Relaxed point defects in Hf3O3N2 (Cmcm)

Each is one defect in a periodic cell, named by the atoms that it adds and removes. Nearby atoms may have rearranged, and its site needn't be the most stable one. Unless it was free, the lattice is the bulk crystal's, which may come from another functional.

V in place of one Hf atom (Hf29N20O30V, charge +1), loosely relaxed in r2SCAN:
80
Lattice="0 -10.5097 0 0 0 10.5352 -10.0787 -5.2548 0" pbc="T T T"
Hf -8.023 -12.037 0.641
Hf -4.023 -12.026 0.599
Hf -6.052 -6.771 0.598
Hf -2.051 -6.782 0.64
Hf 0 -1.489 0.636
N -6.05 -12.601 0.842
N -8.062 -7.35 0.831
N -4.024 -7.347 0.842
N -2.014 -2.097 0.832
N -10.077 -12.658 1.078
O -8.072 -10.057 1.22
O -4.041 -10.054 1.207
O -6.028 -4.8 1.207
O -1.998 -4.803 1.22
O -10.075 -15.263 1.275
O -8.073 -13.183 2.639
Hf -8.06 -8.496 2.629
Hf -4.034 -8.528 2.633
O -6.044 -7.879 2.631
O -2.001 -7.931 2.639
O -10.077 -7.844 2.629
Hf -6.048 -3.273 2.632
Hf -2.019 -3.242 2.63
O -4.032 -2.623 2.631
V -0.007 -8.356 2.652
O -10.074 -15.234 3.972
O -8.07 -10.053 4.043
O -2 -4.8 4.043
O -4.042 -10.052 4.059
O -6.027 -4.797 4.058
N -10.077 -12.64 4.194
N -6.046 -12.598 4.423
N -8.064 -7.345 4.427
N -4.03 -7.343 4.422
N -2.012 -2.091 4.427
Hf -8.012 -12.029 4.625
Hf -2.064 -6.777 4.627
Hf 0 -1.485 4.623
Hf -4.021 -12.023 4.665
Hf -6.055 -6.767 4.666
Hf -10.077 -14.286 5.814
Hf -8.069 -8.991 5.863
Hf -4.022 -9 5.877
Hf -6.054 -3.745 5.877
Hf -2.007 -3.737 5.863
N -8.093 -13.641 6.054
N -10.078 -8.385 6.089
N -6.036 -8.414 6.095
N -1.983 -8.387 6.053
N -4.039 -3.159 6.095
O -8.084 -10.973 6.466
O -4.016 -10.967 6.488
O -6.066 -5.712 6.488
O -1.997 -5.718 6.466
O -0.002 -0.435 6.453
O -10.077 -13.157 7.891
O -6.075 -13.173 7.899
Hf -8.092 -12.511 7.901
Hf -4.033 -12.529 7.9
O -8.059 -7.898 7.897
O -4.001 -7.919 7.899
Hf -10.076 -7.263 7.9
Hf -6.04 -7.274 7.9
Hf -1.98 -7.257 7.9
O -2.017 -2.643 7.898
O -8.09 -10.978 9.336
O -4.017 -10.969 9.312
O -6.064 -5.714 9.312
O -1.991 -5.724 9.334
O -0.002 -0.443 9.33
N -8.096 -13.645 9.742
N -10.077 -8.393 9.7
N -6.034 -8.416 9.703
N -1.98 -8.39 9.743
N -4.04 -3.162 9.703
Hf -8.068 -8.995 9.934
Hf -4.019 -9.003 9.923
Hf -6.057 -3.746 9.924
Hf -2.007 -3.741 9.935
Hf -10.077 -14.298 10

V in place of one Hf atom (Hf29N20O30V, charge -1, atomic moments summing to 1.9 μB), loosely relaxed in r2SCAN:
80
Lattice="0 -10.5097 0 0 0 10.5352 -10.0787 -5.2548 0" pbc="T T T"
Hf -8.067 -12.042 0.647
Hf -4.027 -12.024 0.596
Hf -6.05 -6.77 0.595
Hf -2.009 -6.789 0.644
Hf -10.077 -6.742 0.613
N -6.032 -12.611 0.82
N -8.063 -7.354 0.829
N -4.045 -7.357 0.819
N -2.013 -2.101 0.829
N 0 -7.367 0.908
O -10.068 -15.309 1.226
O -8.059 -10.052 1.223
O -4.031 -10.053 1.214
O -6.04 -4.799 1.213
O -2.015 -4.798 1.222
O -8.005 -13.069 2.632
Hf -8.065 -8.491 2.631
Hf -4.023 -8.497 2.633
V -0.002 -8.441 2.633
O -10.077 -7.863 2.631
O -6.052 -7.856 2.632
O -2.077 -7.811 2.632
Hf -6.058 -3.242 2.632
Hf -2.014 -3.238 2.633
O -4.024 -2.604 2.632
O -10.068 -15.308 4.037
O -8.058 -10.052 4.041
O -2.013 -4.799 4.042
O -4.031 -10.054 4.05
O -6.04 -4.798 4.05
N -6.031 -12.611 4.444
N -8.063 -7.354 4.433
N -4.046 -7.356 4.445
N 0.001 -7.366 4.355
N -2.013 -2.098 4.434
Hf -8.067 -12.042 4.617
Hf -2.01 -6.79 4.62
Hf -4.026 -12.025 4.668
Hf -6.05 -6.769 4.669
Hf -10.078 -6.741 4.65
Hf -10.077 -14.257 5.791
Hf -8.072 -9.006 5.864
Hf -4.024 -8.99 5.867
Hf -2.002 -3.752 5.864
Hf -6.051 -3.735 5.868
N -8.067 -13.664 6.083
N -10.077 -8.416 6.104
N -6.051 -8.42 6.105
N -2.007 -8.413 6.084
N -4.024 -3.165 6.103
O -8.08 -10.974 6.473
O -4.028 -10.969 6.486
O -6.055 -5.713 6.487
O -2.001 -5.719 6.474
O -0.002 -0.454 6.48
O -6.053 -13.157 7.899
O -10.077 -13.124 7.898
Hf -8.087 -12.52 7.899
Hf -4.028 -12.53 7.898
O -8.063 -7.893 7.9
O -4.024 -7.903 7.9
Hf -10.076 -7.264 7.899
Hf -6.045 -7.275 7.9
Hf -1.986 -7.268 7.899
O -2.014 -2.64 7.899
O -8.08 -10.974 9.326
O -4.027 -10.97 9.312
O -6.053 -5.713 9.312
O -2 -5.721 9.324
O -0.002 -0.455 9.317
N -8.068 -13.664 9.716
N -10.077 -8.416 9.695
N -6.051 -8.42 9.694
N -2.008 -8.412 9.714
N -4.023 -3.164 9.696
Hf -8.071 -9.006 9.935
Hf -4.024 -8.991 9.932
Hf -2.002 -3.753 9.934
Hf -6.051 -3.734 9.931
Hf -10.077 -14.258 10.009

V in place of one Hf atom (Hf29N20O30V, charge -3, atomic moments summing to 3.4 μB), loosely relaxed in r2SCAN:
80
Lattice="0 -10.5097 0 0 0 10.5352 -10.0787 -5.2548 0" pbc="T T T"
Hf -8.089 -12.045 0.638
Hf -4.024 -12.033 0.588
Hf -6.05 -6.778 0.585
Hf -1.982 -6.79 0.641
Hf -10.076 -6.749 0.592
N -10.075 -12.553 0.792
N -6.024 -12.613 0.822
N -4.051 -7.356 0.823
N -8.062 -7.35 0.838
N -2.012 -2.094 0.839
O -4.032 -10.057 1.215
O 0.001 -10.078 1.177
O -8.046 -10.049 1.223
O -6.043 -4.803 1.214
O -2.027 -4.794 1.223
V -10.074 -13.766 2.632
O -7.991 -13.054 2.634
Hf -8.067 -8.486 2.631
Hf -4.014 -8.485 2.632
O -10.077 -7.906 2.635
O -6.051 -7.872 2.635
O -2.083 -7.795 2.633
Hf -6.064 -3.232 2.63
Hf -2.013 -3.231 2.632
O -4.024 -2.618 2.637
O -4.035 -10.057 4.049
O -8.052 -10.049 4.039
O -6.053 -4.802 4.048
O -2.036 -4.795 4.041
O -0.004 -10.075 4.088
N -6.023 -12.609 4.441
N -4.052 -7.355 4.442
N -8.065 -7.349 4.429
N -2.011 -2.093 4.43
N -10.077 -12.552 4.474
Hf -8.092 -12.044 4.622
Hf -1.984 -6.792 4.624
Hf -4.026 -12.03 4.679
Hf -6.05 -6.777 4.676
Hf 0.001 -1.489 4.672
Hf 0 -8.988 5.796
Hf -8.069 -9.008 5.858
Hf -4.026 -8.984 5.857
Hf -2.009 -3.753 5.859
Hf -6.052 -3.731 5.858
N -8.057 -13.681 6.103
N -6.055 -8.431 6.117
N -2.019 -8.429 6.105
N -4.024 -3.176 6.117
N 0.001 -3.19 6.114
O -8.047 -10.97 6.477
O -4.025 -10.968 6.488
O -10.072 -5.725 6.503
O -6.041 -5.714 6.487
O -2.022 -5.715 6.479
O -10.078 -13.077 7.898
O -6.048 -13.119 7.897
Hf -8.08 -12.523 7.9
Hf -4.025 -12.534 7.9
O -8.063 -7.865 7.896
O -4.029 -7.868 7.898
Hf -10.075 -7.277 7.9
Hf -6.046 -7.28 7.899
Hf -1.992 -7.269 7.901
O -2.013 -2.611 7.896
O -8.051 -10.971 9.321
O -4.027 -10.97 9.313
O -10.077 -5.726 9.297
O -6.048 -5.715 9.311
O -2.024 -5.716 9.322
N -8.06 -13.682 9.694
N -6.053 -8.431 9.679
N -2.019 -8.427 9.696
N -4.025 -3.176 9.679
N 0.001 -3.191 9.68
Hf -8.069 -9.005 9.939
Hf -4.027 -8.986 9.94
Hf -6.052 -3.73 9.938
Hf -2.008 -3.749 9.941
Hf -0.001 -8.991 10.005

V in place of one Hf atom (Hf29N20O30V, charge -2, atomic moments summing to 2.7 μB), loosely relaxed in r2SCAN:
80
Lattice="0 -10.5097 0 0 0 10.5352 -10.0787 -5.2548 0" pbc="T T T"
Hf -8.093 -12.043 0.646
Hf -4.025 -12.027 0.593
Hf -6.051 -6.771 0.593
Hf -1.982 -6.791 0.647
Hf -10.077 -6.738 0.595
N -10.076 -12.558 0.782
N -6.021 -12.616 0.813
N -8.065 -7.355 0.827
N -4.055 -7.362 0.813
N -2.011 -2.099 0.828
O -10.074 -15.327 1.177
O -4.029 -10.056 1.216
O -8.049 -10.048 1.224
O -6.043 -4.8 1.216
O -2.024 -4.795 1.223
V -10.069 -13.759 2.632
O -7.98 -13.033 2.632
Hf -8.068 -8.488 2.631
Hf -4.018 -8.486 2.632
O -10.077 -7.874 2.632
O -6.054 -7.849 2.632
O -2.093 -7.777 2.632
Hf -6.058 -3.231 2.631
Hf -2.011 -3.234 2.632
O -4.02 -2.596 2.632
O -4.029 -10.056 4.047
O -8.047 -10.048 4.039
O -6.043 -4.8 4.048
O -2.024 -4.794 4.039
O -10.073 -15.328 4.086
N -8.065 -7.355 4.436
N -2.01 -2.1 4.436
N -10.076 -12.558 4.483
N -6.021 -12.617 4.451
N -4.055 -7.362 4.451
Hf -8.092 -12.043 4.618
Hf -1.982 -6.79 4.615
Hf -4.025 -12.027 4.67
Hf -6.051 -6.771 4.67
Hf -10.077 -6.738 4.669
Hf 0.001 -8.989 5.798
Hf -8.069 -9.012 5.862
Hf -4.025 -8.986 5.861
Hf -2.008 -3.759 5.863
Hf -6.05 -3.733 5.863
N -8.055 -13.676 6.096
N -6.056 -8.421 6.108
N -2.021 -8.422 6.097
N -4.021 -3.166 6.108
N 0.001 -3.181 6.105
O -8.053 -10.972 6.48
O -4.033 -10.97 6.487
O -6.05 -5.715 6.487
O -2.027 -5.718 6.479
O -0.002 -0.471 6.504
O -6.043 -13.154 7.899
O -10.078 -13.104 7.899
Hf -8.08 -12.524 7.9
Hf -4.025 -12.532 7.9
O -8.064 -7.9 7.899
O -4.035 -7.898 7.899
Hf -10.077 -7.275 7.9
Hf -6.049 -7.277 7.9
Hf -1.994 -7.27 7.899
O -2.013 -2.645 7.899
O -8.053 -10.972 9.319
O -4.034 -10.97 9.312
O -6.05 -5.715 9.311
O -2.027 -5.718 9.32
O -0.002 -0.47 9.295
N -8.055 -13.676 9.703
N -6.056 -8.421 9.69
N -2.021 -8.423 9.701
N -4.021 -3.166 9.691
N 0.001 -3.181 9.694
Hf -8.069 -9.011 9.936
Hf -4.026 -8.986 9.938
Hf -2.007 -3.758 9.937
Hf -6.05 -3.732 9.936
Hf 0 -8.988 10

V in place of one Hf atom (Hf59N40O60V, atomic moments summing to 1 μB), relaxed in r2SCAN:
160
Lattice="8.063 10.5097 0 -8.063 0 -10.5352 -4.0315 10.5097 10.5352" pbc="T T T"
N -2.015 8.415 -9.701
O -0.003 10.98 -9.313
Hf -8.063 2.036 -7.924
O -6.053 2.66 -7.91
Hf -2.005 7.278 -7.893
O -4.028 7.9 -7.893
O -0.001 7.921 -7.904
O -6.056 5.711 -6.483
O -2.015 5.718 -6.48
O -4.013 10.971 -6.476
O -0.004 11.039 -6.461
N -4.064 3.148 -6.075
N -8.063 3.174 -6.114
N -6.046 8.41 -6.092
N -2.011 8.424 -6.092
Hf -6.08 3.745 -5.86
Hf -2.034 3.742 -5.862
Hf -4.027 8.997 -5.863
Hf -1.982 14.255 -5.861
Hf -0.001 9.054 -5.822
V -0.006 12.059 -4.819
Hf -4.072 1.51 -4.661
Hf -6.044 6.765 -4.663
Hf -2.008 6.777 -4.661
Hf -3.992 12.016 -4.657
N -1.867 12.546 -4.451
N 1.87 12.55 -4.453
N -2.044 2.081 -4.44
N -8.062 7.348 -4.428
N -4.029 7.352 -4.43
N -0.001 7.389 -4.427
O 0 10.124 -4.053
O -6.047 4.783 -4.048
O -2.02 4.796 -4.049
O -4.023 10.053 -4.044
O 4.024 10.056 -4.045
O -2.016 15.291 -4.047
O -4.068 2.59 -2.665
O -3.995 13.095 -2.662
O -0.012 2.621 -2.641
Hf -2.041 3.237 -2.642
O -10.078 7.865 -2.629
O -6.047 7.864 -2.628
O -2.014 7.891 -2.632
O 2.013 7.893 -2.632
Hf -8.061 8.495 -2.627
Hf -4.029 8.499 -2.627
Hf 4.031 8.5 -2.629
Hf 0 8.568 -2.645
Hf -6.023 13.74 -2.636
Hf -1.964 13.753 -2.615
Hf 1.963 13.751 -2.62
O -0.001 13.239 -2.492
O -6.038 4.794 -1.211
O -2.028 4.803 -1.229
O 2.013 4.806 -1.224
O -8.06 10.053 -1.214
O -4.031 10.052 -1.21
O -0.001 10.076 -1.195
O 4.032 10.052 -1.212
O -6.034 15.304 -1.22
O -2.023 15.304 -1.209
N -2.024 2.106 -0.842
N -8.061 7.354 -0.824
N -4.027 7.357 -0.827
N 0 7.384 -0.836
N 4.029 7.356 -0.829
N -6.04 12.611 -0.834
N -2.024 12.615 -0.805
N 2.025 12.613 -0.809
N -4.032 17.868 -0.827
Hf -0.005 1.52 -0.612
Hf -6.042 6.767 -0.595
Hf -2.004 6.78 -0.606
Hf 2.005 6.782 -0.605
Hf -8.06 12.027 -0.604
Hf -4.026 12.019 -0.591
Hf 0.001 12.042 -0.593
Hf 4.027 12.02 -0.597
Hf -6.048 17.278 -0.597
Hf -2.017 17.278 -0.593
Hf -2.021 3.757 0.59
Hf 2.017 3.756 0.591
Hf -8.063 9.003 0.607
Hf -4.031 9 0.609
Hf 0.001 9.015 0.612
Hf 4.034 9 0.607
Hf -6.046 14.26 0.602
Hf -2.019 14.261 0.62
Hf 2.022 14.259 0.615
Hf -4.032 19.514 0.603
N -0.002 3.171 0.815
N -6.048 8.414 0.84
N -2.015 8.42 0.84
N 2.017 8.42 0.84
N -8.064 13.671 0.83
N -4.036 13.669 0.847
N 4.037 13.669 0.841
N -2.016 18.929 0.835
N 0.002 13.684 0.856
O -2.005 5.723 1.215
O 2.007 5.722 1.216
O -8.065 10.978 1.222
O -4.033 10.972 1.23
O 0.003 10.981 1.244
O 4.039 10.974 1.228
O -6.045 16.228 1.222
O -2.024 16.234 1.228
O 2.023 16.23 1.226
Hf -6.048 7.27 2.642
Hf -2.012 7.272 2.636
Hf 2.017 7.272 2.637
O -4.029 7.898 2.641
O 0.002 7.903 2.643
Hf -8.075 12.529 2.636
Hf -4.038 12.529 2.646
Hf 0.005 12.531 2.648
Hf 4.047 12.526 2.641
O -6.061 13.16 2.647
O 6.055 13.171 2.629
Hf -2.028 17.793 2.644
O -0.003 18.412 2.643
O -2.017 13.156 2.653
O 2.033 13.156 2.655
O -2.004 5.709 4.051
O -8.081 10.974 4.055
O -4.034 10.971 4.056
O 0.003 10.971 4.062
O -2.028 16.234 4.056
O 2.027 16.217 4.055
N -6.047 8.411 4.443
N -2.015 8.41 4.444
N -4.043 13.674 4.449
N -2.022 18.939 4.445
N 0.01 13.676 4.456
N 4.067 13.653 4.467
Hf -4.032 8.998 4.673
Hf 0.002 8.999 4.675
Hf 2.034 14.244 4.677
Hf -2.017 14.259 4.674
Hf -0.004 19.51 4.672
Hf -2.014 6.764 5.872
Hf -4.041 12.025 5.874
Hf 0.007 12.023 5.877
Hf -2.025 17.292 5.875
Hf 2.016 17.274 5.873
N -2.017 12.608 6.102
N 2.044 12.584 6.1
N -0.002 17.863 6.104
N 4.033 17.86 6.105
O -4.032 10.053 6.491
O 0.001 10.051 6.495
O -2.026 15.314 6.489
O 2.028 15.297 6.49
O 0.011 13.131 7.896
Hf -2.016 13.757 7.897
O 2.017 18.376 7.904
Hf 4.032 19.007 7.905
O -4.034 10.057 9.317
N -2.016 12.612 9.695
